Relaxed surfaces of Cu2NiO3 (Pmmn)

Miller indices refer to the conventional cell with roughly a = 4.0 Å, b = 9.3 Å, c = 3.1 Å. A slab's termination, or an adsorbate's site, needn't be the most stable one. Unless it was free, the lattice is the bulk crystal's, which may come from another functional.

A (001) slab with H added as an adsorbate (24 Cu, 1 H, 12 Ni and 36 O atoms, net moment 0.7 μB), relaxed in RPBE with the first 36 atoms held:
73
Lattice="8.1021 0 0 0 9.6461 0 0 0 24.6805" pbc="T T F"
Ni 1.036 2.412 6.096
O 3.058 2.412 6.115
Ni 5.087 2.412 6.096
O 7.109 2.412 6.115
Cu 3.056 0.846 7.314
Cu 7.107 0.846 7.314
Cu 3.056 3.977 7.314
Cu 7.107 3.977 7.314
O 1.026 0.963 7.527
O 5.077 0.963 7.527
O 1.026 3.86 7.527
O 5.077 3.86 7.527
Cu 1.023 5.666 8.331
Cu 5.074 5.666 8.331
Cu 1.023 8.803 8.331
Cu 5.074 8.803 8.331
O 3.048 5.617 8.354
O 7.099 5.617 8.354
O 3.048 8.852 8.354
O 7.099 8.852 8.354
Ni 1.017 2.412 9.151
Ni 5.068 2.412 9.151
O 3.054 2.412 9.444
O 7.105 2.412 9.444
O 1.035 7.235 9.425
O 5.086 7.235 9.425
Ni 3.074 7.235 9.822
Ni 7.125 7.235 9.822
Cu 3.064 0.802 10.527
Cu 7.115 0.802 10.527
Cu 3.064 4.021 10.527
Cu 7.115 4.021 10.527
O 1.036 0.996 10.807
O 5.088 0.996 10.807
O 1.036 3.827 10.807
O 5.088 3.827 10.807
O 3.048 5.818 11.376
O 7.118 5.818 11.377
O 3.046 8.65 11.38
O 7.119 8.65 11.379
Cu 1.03 5.648 11.644
Cu 1.029 8.808 11.612
Cu 5.08 5.616 11.669
Cu 5.08 8.842 11.674
Ni 1.021 2.45 12.328
Ni 5.071 2.391 12.345
O 7.112 2.359 12.746
O 5.09 7.221 12.746
O 3.058 2.354 12.751
O 1.041 7.242 12.762
Ni 3.074 7.221 13.06
Ni 7.134 7.22 13.061
O 5.106 0.697 13.747
Cu 3.078 3.936 13.835
Cu 7.112 3.938 13.835
O 5.094 3.986 13.813
Cu 3.129 0.784 13.859
Cu 7.078 0.784 13.852
O 1.047 3.88 13.936
O 1.043 0.96 14.305
O 3.069 5.734 14.646
O 7.123 5.734 14.644
O 3.09 8.641 14.687
O 7.091 8.642 14.668
H 1.042 1.754 14.878
Cu 1.04 5.569 14.917
Cu 5.094 5.612 14.883
Cu 5.09 8.723 14.874
Cu 1.036 8.734 15.156
Ni 3.059 7.158 16.116
O 5.091 7.161 16.094
Ni 7.122 7.154 16.122
O 1.039 7.074 16.183

A (001) slab with H added as an adsorbate (24 Cu, 1 H, 12 Ni and 36 O atoms, net moment 0.4 μB), relaxed in RPBE with the first 36 atoms held:
73
Lattice="8.1021 0 0 0 9.6461 0 0 0 24.6805" pbc="T T F"
Ni 1.036 2.412 6.096
O 3.058 2.412 6.115
Ni 5.087 2.412 6.096
O 7.109 2.412 6.115
Cu 3.056 0.846 7.314
Cu 7.107 0.846 7.314
Cu 3.056 3.977 7.314
Cu 7.107 3.977 7.314
O 1.026 0.963 7.527
O 5.077 0.963 7.527
O 1.026 3.86 7.527
O 5.077 3.86 7.527
Cu 1.023 5.666 8.331
Cu 5.074 5.666 8.331
Cu 1.023 8.803 8.331
Cu 5.074 8.803 8.331
O 3.048 5.617 8.354
O 7.099 5.617 8.354
O 3.048 8.852 8.354
O 7.099 8.852 8.354
Ni 1.017 2.412 9.151
Ni 5.068 2.412 9.151
O 3.054 2.412 9.444
O 7.105 2.412 9.444
O 1.035 7.235 9.425
O 5.086 7.235 9.425
Ni 3.074 7.235 9.822
Ni 7.125 7.235 9.822
Cu 3.064 0.802 10.527
Cu 7.115 0.802 10.527
Cu 3.064 4.021 10.527
Cu 7.115 4.021 10.527
O 1.036 0.996 10.807
O 5.088 0.996 10.807
O 1.036 3.827 10.807
O 5.088 3.827 10.807
O 3.063 5.822 11.374
O 7.105 5.821 11.375
O 3.055 8.645 11.37
O 7.114 8.644 11.373
Cu 5.083 5.639 11.644
Cu 1.03 5.611 11.691
Cu 1.031 8.837 11.67
Cu 5.083 8.852 11.687
Ni 5.077 2.382 12.331
Ni 1.02 2.399 12.357
O 3.01 2.382 12.704
O 7.159 2.389 12.724
O 1.04 7.225 12.771
O 5.093 7.236 12.764
Ni 3.079 7.235 13.037
Ni 7.127 7.236 13.042
O 5.09 0.79 13.671
O 5.089 3.776 13.744
O 1.048 0.77 13.831
Cu 3.064 0.819 13.808
Cu 7.126 0.818 13.819
Cu 3.082 3.946 13.829
O 1.058 4.017 13.835
Cu 7.116 3.956 13.846
Cu 5.093 5.615 14.673
O 3.173 5.784 14.652
O 7.017 5.788 14.663
O 3.093 8.68 14.67
O 7.099 8.678 14.682
Cu 1.031 5.605 14.921
Cu 1.039 8.785 14.891
Cu 5.092 8.904 14.922
O 1.036 7.185 16.09
Ni 3.017 7.215 16.062
Ni 7.145 7.219 16.086
O 5.089 7.59 16.606
H 5.081 8.087 17.443

A (001) slab (24 Cu, 12 Ni and 36 O atoms), relaxed in RPBE with the first 36 atoms held:
72
Lattice="8.1021 0 0 0 9.6461 0 0 0 24.6805" pbc="T T F"
Ni 1.036 2.412 6.096
O 3.058 2.412 6.115
Ni 5.087 2.412 6.096
O 7.109 2.412 6.115
Cu 3.056 0.846 7.314
Cu 7.107 0.846 7.314
Cu 3.056 3.977 7.314
Cu 7.107 3.977 7.314
O 1.026 0.963 7.527
O 5.077 0.963 7.527
O 1.026 3.86 7.527
O 5.077 3.86 7.527
Cu 1.023 5.666 8.331
Cu 5.074 5.666 8.331
Cu 1.023 8.803 8.331
Cu 5.074 8.803 8.331
O 3.048 5.617 8.354
O 7.099 5.617 8.354
O 3.048 8.852 8.354
O 7.099 8.852 8.354
Ni 1.017 2.412 9.151
Ni 5.068 2.412 9.151
O 3.054 2.412 9.444
O 7.105 2.412 9.444
O 1.035 7.235 9.425
O 5.086 7.235 9.425
Ni 3.074 7.235 9.822
Ni 7.125 7.235 9.822
Cu 3.064 0.802 10.527
Cu 7.115 0.802 10.527
Cu 3.064 4.021 10.527
Cu 7.115 4.021 10.527
O 1.036 0.996 10.807
O 5.088 0.996 10.807
O 1.036 3.827 10.807
O 5.088 3.827 10.807
O 3.057 5.821 11.37
O 7.109 5.821 11.37
O 3.059 8.646 11.372
O 7.108 8.646 11.372
Cu 1.03 5.623 11.658
Cu 5.081 5.622 11.66
Cu 1.03 8.847 11.672
Cu 5.081 8.844 11.667
Ni 1.019 2.4 12.359
Ni 5.071 2.4 12.358
O 3.06 2.389 12.745
O 7.107 2.389 12.745
O 1.04 7.228 12.746
O 5.091 7.228 12.747
Ni 3.078 7.224 13.029
Ni 7.13 7.224 13.03
O 1.044 0.758 13.807
Cu 3.071 0.816 13.836
O 5.095 0.756 13.811
Cu 7.119 0.816 13.836
O 1.044 4.001 13.83
Cu 3.07 3.957 13.843
O 5.095 4.002 13.831
Cu 7.12 3.957 13.843
O 3.069 5.762 14.647
O 7.121 5.763 14.647
O 3.069 8.659 14.651
O 7.122 8.659 14.65
Cu 1.039 5.641 14.876
Cu 5.09 5.642 14.877
Cu 1.04 8.777 14.88
Cu 5.091 8.776 14.88
O 1.035 7.208 16.079
Ni 3.053 7.207 16.084
O 5.086 7.208 16.079
Ni 7.105 7.206 16.085
